Relaxed surfaces of SeS3Be4 (Pmn21)

Miller indices refer to the conventional cell with roughly a = 7.0 Å, b = 6.0 Å, c = 5.7 Å. A slab's termination, or an adsorbate's site, needn't be the most stable one. Unless it was free, the lattice is the bulk crystal's, which may come from another functional.

A (100) slab (16 Be, 12 S and 4 Se atoms), relaxed in r2SCAN with the first 16 atoms held:
32
Lattice="5.746 0 0 0 6.0364 0 0 0 26.1555" pbc="T T F"
Be 3.635 2.046 10.435
S 0.011 2.02 10.497
S 2.884 4.016 10.489
Be 0.762 3.99 10.552
Be 0.656 0.987 12.236
Se 2.883 0.996 12.236
Be 3.637 4.945 12.236
S 0.012 5.003 12.236
Be 0.762 3.99 13.92
S 0.011 2.02 13.974
Be 3.635 2.046 14.036
S 2.884 4.016 13.982
S 2.885 1.033 15.721
Be 0.764 1.091 15.721
Se 0.01 5.04 15.721
Be 3.529 5.049 15.721
S 0.016 1.989 6.96
S 2.897 4.036 6.968
Be 3.83 2.313 7.42
Be 0.964 3.7 7.354
S 2.888 1.026 8.722
Be 0.753 1.112 8.705
Be 3.517 5.023 8.701
Se 0.009 5.056 8.735
S 0.009 2.025 17.471
Be 3.61 2.015 17.483
S 2.881 4.016 17.465
Be 0.744 4.011 17.583
Be 0.866 0.701 18.797
Be 3.822 5.266 18.798
S 0.006 4.984 19.264
Se 2.891 1.065 19.364

A (010) slab (16 Be, 12 S and 4 Se atoms), relaxed in r2SCAN:
32
Lattice="5.746 0 0 0 6.9699 0 0 0 23.9988" pbc="T T F"
Se 2.907 3.485 6.789
S 2.883 0 6.956
Be 0.911 3.485 7.401
Be 0.984 0 7.47
Be 3.537 1.702 7.93
Be 3.537 5.268 7.93
S 5.728 1.738 7.961
S 5.728 5.232 7.961
S 2.857 1.748 9.972
Be 0.743 1.799 9.982
Be 0.743 5.171 9.982
S 2.857 5.222 9.972
Be 3.597 3.485 10.9
Be 3.488 0 10.991
Se 5.721 0 11.005
S 5.724 3.485 10.969
S 2.851 0 13.029
Be 0.615 3.485 13.007
Se 2.848 3.485 12.994
Be 0.724 0 13.099
Be 3.616 1.686 14.017
S 5.73 1.737 14.027
S 5.73 5.233 14.027
Be 3.616 5.284 14.017
S 2.855 1.747 16.037
S 2.855 5.223 16.037
Be 0.664 1.783 16.069
Be 0.664 5.186 16.069
Be 3.857 3.485 16.529
Be 3.784 0 16.598
S 0.01 3.485 17.043
Se 0.034 0 17.21

A (110) slab (24 Be, 18 S and 6 Se atoms), relaxed in r2SCAN:
48
Lattice="5.746 0 0 0 9.2205 0 0 0 26.8134" pbc="T T F"
Se 0.009 8.611 6.771
S 2.862 6.552 7.284
Be 3.745 8.354 7.408
Be 0.927 6.916 7.672
S 5.745 2.653 8.029
Be 0.673 0.731 8.432
S 2.854 0.685 8.454
Be 3.839 2.479 8.525
Be 3.606 5.877 9.104
S 5.738 5.903 9.193
Be 0.723 3.922 9.484
S 2.864 3.937 9.581
Be 3.61 0.054 10.373
S 5.732 9.214 10.354
Be 0.622 7.228 10.745
Se 2.857 7.226 10.741
Be 3.51 3.313 11.532
Se 5.737 3.307 11.509
Be 0.728 1.251 11.879
S 2.857 1.319 11.873
Be 3.609 6.564 12.714
S 5.73 6.59 12.655
S 2.859 4.629 13.055
Be 0.738 4.662 13.092
Be 3.611 0.607 13.721
S 5.732 0.641 13.758
Be 0.736 7.926 14.1
S 2.857 7.9 14.158
Be 3.601 4.019 14.934
S 5.73 3.951 14.941
Be 0.637 1.956 15.281
Se 2.864 1.962 15.304
Be 3.495 7.262 16.068
Se 5.73 7.264 16.072
Be 0.737 5.215 16.441
S 2.859 5.276 16.459
S 5.737 1.333 17.233
Be 3.596 1.347 17.329
S 2.865 8.587 17.621
Be 0.733 8.613 17.709
Be 0.966 2.79 18.288
Be 3.546 4.539 18.381
S 5.727 4.584 18.36
S 2.872 2.616 18.784
Be 3.8 7.574 19.141
Be 0.872 6.136 19.405
S 5.735 7.937 19.529
Se 2.882 5.879 20.042

A (120) slab (32 Be, 24 S and 8 Se atoms), relaxed in r2SCAN:
64
Lattice="5.746 0 0 0 15.1906 0 0 0 24.4668" pbc="T T F"
S 2.859 13.209 6.904
S 5.726 0.008 7.126
Be 0.932 13.448 7.401
S 2.854 3.976 7.572
Be 3.788 14.854 7.559
Se 5.739 6.097 7.697
Be 0.922 4.211 8.053
Se 2.888 9.918 8.115
Be 3.719 5.665 8.24
Be 3.535 12.001 8.469
S 5.719 11.991 8.524
Be 0.886 10.166 8.696
Be 0.721 0.832 8.89
S 2.857 0.81 8.991
Be 3.595 2.794 9.116
S 5.729 2.796 9.209
Be 0.721 6.812 9.674
S 2.862 6.81 9.726
Be 3.584 8.806 9.879
S 5.731 8.803 9.921
Be 0.731 12.749 10.4
S 2.853 12.782 10.362
Be 3.493 14.792 10.645
Se 5.726 14.815 10.635
Be 0.623 3.582 11.097
Se 2.855 3.593 11.081
S 5.73 5.602 11.292
Be 3.604 5.668 11.351
Be 0.736 9.628 11.726
S 2.856 9.584 11.729
Be 3.597 11.556 11.907
S 5.723 11.582 11.971
S 2.85 0.411 12.495
Be 0.724 0.437 12.559
Be 3.609 2.365 12.741
S 5.729 2.409 12.738
Be 0.731 6.324 13.116
S 2.857 6.391 13.175
Be 3.496 8.41 13.37
Se 5.728 8.4 13.386
Be 0.62 12.391 13.822
Se 2.853 12.368 13.832
Be 3.604 14.434 14.067
S 5.726 14.402 14.104
S 2.858 3.19 14.546
Be 0.711 3.187 14.588
S 5.735 5.183 14.741
Be 3.594 5.181 14.792
S 2.856 9.197 15.258
Be 0.722 9.198 15.35
S 5.73 11.183 15.476
Be 3.594 11.16 15.577
Be 3.759 1.827 15.771
S 2.846 0.002 15.943
Be 0.662 15.182 15.998
Be 0.846 6.327 16.226
Se 0.015 2.074 16.352
Be 3.795 7.782 16.414
Se 2.866 5.895 16.769
S 5.727 8.016 16.894
Be 0.915 12.33 16.908
Be 3.805 13.735 17.066
S 2.853 11.985 17.341
S 5.732 13.974 17.563

A (100) slab (32 Be, 24 S and 8 Se atoms), relaxed in r2SCAN:
64
Lattice="5.746 0 0 0 12.0728 0 0 0 27.9563" pbc="T T F"
S 5.743 8.018 6.977
S 2.878 10.061 6.987
Be 3.822 8.351 7.441
Be 0.956 9.72 7.371
Se 0.021 4.929 8.587
S 2.879 1.069 8.67
Be 0.677 7.034 8.693
S 2.857 7.049 8.728
Be 3.443 11.136 8.7
Se 5.71 11.117 8.699
Be 0.986 0.877 9.168
Be 3.771 5.265 9.152
Be 3.603 2.004 10.361
S 5.739 2.03 10.518
Be 0.722 4.035 10.466
S 2.869 4.009 10.491
S 5.727 8.041 10.485
Be 3.603 8.099 10.458
Be 0.727 10.014 10.548
S 2.851 10.058 10.488
Se 2.861 1.004 12.233
S 5.735 4.998 12.216
Be 0.619 7.021 12.227
Se 2.851 7.026 12.242
Be 3.601 10.986 12.228
S 5.726 11.04 12.227
Be 0.634 0.991 12.265
Be 3.616 4.935 12.256
Be 0.734 3.992 13.909
Be 0.732 10.029 13.916
Be 3.605 2.044 14.04
S 5.728 2.023 13.985
S 2.856 4.014 13.99
Be 3.607 8.081 14.047
S 5.729 8.058 13.966
S 2.855 10.05 13.972
S 2.853 1.033 15.729
Be 0.728 1.087 15.728
Se 5.724 5.047 15.714
Be 3.492 5.052 15.73
Be 0.743 7.138 15.7
S 2.862 7.075 15.74
Be 3.507 11.082 15.691
Se 5.734 11.068 15.724
Be 3.6 2.059 17.408
S 2.866 10.042 17.439
S 5.724 2.015 17.469
Be 0.73 3.974 17.499
S 2.854 4.032 17.472
Be 3.595 8.038 17.49
S 5.742 8.064 17.465
Be 0.73 10.069 17.595
Be 0.898 6.808 18.804
Be 3.859 11.196 18.788
S 5.73 5.023 19.228
Be 0.57 0.937 19.257
Se 2.837 0.956 19.258
Be 3.55 5.039 19.263
S 0.006 11.004 19.286
Se 2.894 7.144 19.37
Be 0.949 3.722 20.516
Be 3.829 2.353 20.585
S 0.005 2.012 20.969
S 2.87 4.055 20.979
